Relaxed structures: Cmcm NbB(001) on Fm-3m CaO(100)

4 cells of NbB(001) on 5 of CaO(100), with [100] along [011]; the film is strained by +2.9% and −2.9% in the plane and −0.1% along its normal. The learned potential PET-MAD placed the film on the substrate, for up to three pairs of terminations. DFT then relaxed up to 6 Å on each side of the interface, with the rest of the substrate held and the rest of the film rigid, and the same atoms of each slab alone.

The interface (32 B, 40 Ca, 32 Nb and 40 O atoms), relaxed in r2SCAN+rVV10:
144
Lattice="3.3892 0 0 0 16.9459 0 0 0 44.8" pbc="T T F"
Ca 1.695 1.692 7.218
O 3.389 3.386 7.249
Ca 1.695 5.081 7.218
O 3.389 6.775 7.249
Ca 1.695 8.47 7.218
O 3.389 10.165 7.249
Ca 1.695 11.859 7.218
O 3.389 13.554 7.249
Ca 1.695 15.248 7.218
O 3.389 16.943 7.249
Ca 0.001 -0.001 9.584
O 1.694 1.694 9.594
Ca 0.001 3.388 9.584
O 1.694 5.084 9.594
Ca 0.001 6.777 9.584
O 1.694 8.473 9.594
Ca 0.001 10.166 9.584
O 1.694 11.862 9.594
Ca 0.001 13.556 9.584
O 1.694 15.251 9.594
O 0 0 11.975
Ca 1.695 1.695 11.975
O 0 3.389 11.975
Ca 1.695 5.084 11.975
O 0 6.778 11.975
Ca 1.695 8.473 11.975
O 0 10.168 11.975
Ca 1.695 11.862 11.975
O 0 13.557 11.975
Ca 1.695 15.251 11.975
Ca 0 0 14.372
O 1.695 1.695 14.372
Ca 0 3.389 14.372
O 1.695 5.084 14.372
Ca 0 6.778 14.372
O 1.695 8.473 14.372
Ca 0 10.168 14.372
O 1.695 11.862 14.372
Ca 0 13.557 14.372
O 1.695 15.251 14.372
O 0 0 16.768
Ca 1.695 1.695 16.768
O 0 3.389 16.768
Ca 1.695 5.084 16.768
O 0 6.778 16.768
Ca 1.695 8.473 16.768
O 0 10.168 16.768
Ca 1.695 11.862 16.768
O 0 13.557 16.768
Ca 1.695 15.251 16.768
Ca 0 0 19.165
O 1.695 1.695 19.165
Ca 0 3.389 19.165
O 1.695 5.084 19.165
Ca 0 6.778 19.165
O 1.695 8.473 19.165
Ca 0 10.168 19.165
O 1.695 11.862 19.165
Ca 0 13.557 19.165
O 1.695 15.251 19.165
O 0.018 0.002 21.408
Ca 1.721 1.673 21.45
Ca 1.717 15.237 21.443
O 0.044 3.422 21.541
O 0.016 13.508 21.538
Ca 1.745 5.03 21.617
Ca 1.685 11.918 21.652
O 3.371 6.731 21.792
Ca 1.55 8.465 21.797
O 3.271 10.165 21.786
O 1.738 15.376 23.604
O 1.745 1.552 23.652
Ca 3.36 16.921 23.7
Ca 0.131 3.042 23.962
Ca 0.153 13.909 24.048
O 1.917 4.749 24.295
Ca 0.208 6.38 24.315
Ca 2.773 10.199 24.3
O 1.005 8.6 24.366
O 1.928 12.324 24.36
Nb 2.157 4.243 26.501
Nb 0.694 8.42 26.515
Nb 2.153 12.494 26.456
B 2.313 15.302 26.636
B 0.497 2.589 26.677
B 2.331 6.78 26.689
B 0.505 10.909 26.705
Nb 0.622 16.939 26.678
Nb 0.581 14.421 28.012
Nb 2.236 1.789 28.084
B 0.522 3.56 28.135
Nb 0.588 5.997 28.079
B 2.309 7.758 28.147
Nb 2.24 10.185 28.104
B 0.525 11.959 28.129
B 2.292 16.205 28.16
B 0.554 2.489 29.72
Nb 2.247 4.214 29.698
B 2.269 6.712 29.727
Nb 0.578 8.431 29.708
B 0.557 10.944 29.726
Nb 2.247 12.666 29.673
B 2.264 15.17 29.687
Nb 0.571 16.909 29.688
Nb 2.254 1.754 31.273
B 0.559 3.49 31.282
Nb 0.567 5.993 31.28
B 2.264 7.722 31.287
Nb 2.255 10.229 31.278
B 0.559 11.961 31.276
Nb 0.567 14.467 31.257
B 2.262 16.194 31.282
B 0.564 2.481 32.853
Nb 2.258 4.217 32.852
B 2.258 6.718 32.853
Nb 0.564 8.454 32.852
B 0.564 10.954 32.853
Nb 2.258 12.69 32.852
B 2.258 15.191 32.853
Nb 0.564 16.927 32.852
Nb 2.258 1.76 34.444
B 0.563 3.491 34.42
Nb 0.564 5.996 34.444
B 2.257 7.728 34.42
Nb 2.258 10.232 34.444
B 0.563 11.964 34.42
Nb 0.564 14.469 34.444
B 2.257 16.201 34.42
B 0.564 2.46 35.995
B 2.258 6.696 35.995
B 0.564 10.932 35.995
B 2.258 15.169 35.995
Nb 2.258 4.229 36.056
Nb 0.564 8.466 36.056
Nb 2.258 12.702 36.056
Nb 0.564 16.939 36.056
B 0.564 3.419 37.483
B 2.259 7.656 37.483
B 0.564 11.892 37.483
B 2.259 16.128 37.483
Nb 2.257 1.826 37.57
Nb 0.563 6.062 37.57
Nb 2.257 10.299 37.57
Nb 0.563 14.535 37.57

The strained slab of Cmcm NbB(001) alone (32 B and 32 Nb atoms), relaxed in r2SCAN+rVV10:
64
Lattice="3.3892 0 0 0 16.9459 0 0 0 25.6" pbc="T T F"
Nb 2.237 4.107 7.336
Nb 0.542 8.344 7.336
Nb 2.237 12.58 7.336
Nb 0.542 16.817 7.336
B 0.542 2.495 7.401
B 2.236 6.731 7.401
B 0.542 10.968 7.401
B 2.236 15.204 7.401
Nb 2.236 1.689 8.81
Nb 0.542 5.926 8.81
Nb 2.237 10.162 8.81
Nb 0.542 14.399 8.811
B 0.542 3.466 8.882
B 2.237 7.702 8.882
B 0.542 11.939 8.882
B 2.237 16.175 8.882
B 0.542 2.422 10.448
Nb 2.236 4.145 10.428
B 2.237 6.658 10.448
Nb 0.542 8.381 10.428
B 0.542 10.895 10.448
Nb 2.236 12.618 10.428
B 2.237 15.131 10.448
Nb 0.542 16.854 10.428
Nb 2.236 1.705 12.008
B 0.542 3.435 12.021
Nb 0.542 5.941 12.008
B 2.237 7.671 12.021
Nb 2.236 10.178 12.008
B 0.542 11.908 12.021
Nb 0.542 14.414 12.008
B 2.237 16.144 12.021
B 0.542 2.429 13.588
Nb 2.237 4.165 13.588
B 2.237 6.666 13.588
Nb 0.542 8.402 13.588
B 0.542 10.902 13.588
Nb 2.237 12.638 13.588
B 2.237 15.139 13.588
Nb 0.542 16.875 13.588
Nb 2.236 1.708 15.18
B 0.541 3.439 15.156
Nb 0.542 5.944 15.18
B 2.236 7.676 15.156
Nb 2.236 10.181 15.18
B 0.541 11.912 15.156
Nb 0.542 14.417 15.18
B 2.236 16.149 15.156
B 0.542 2.408 16.731
B 2.237 6.644 16.731
B 0.542 10.881 16.731
B 2.237 15.117 16.731
Nb 2.236 4.178 16.792
Nb 0.542 8.414 16.792
Nb 2.236 12.65 16.792
Nb 0.542 16.887 16.792
B 0.543 3.367 18.219
B 2.237 7.604 18.219
B 0.543 11.84 18.219
B 2.237 16.077 18.219
Nb 2.236 1.774 18.306
Nb 0.541 6.01 18.306
Nb 2.236 10.247 18.306
Nb 0.541 14.483 18.306
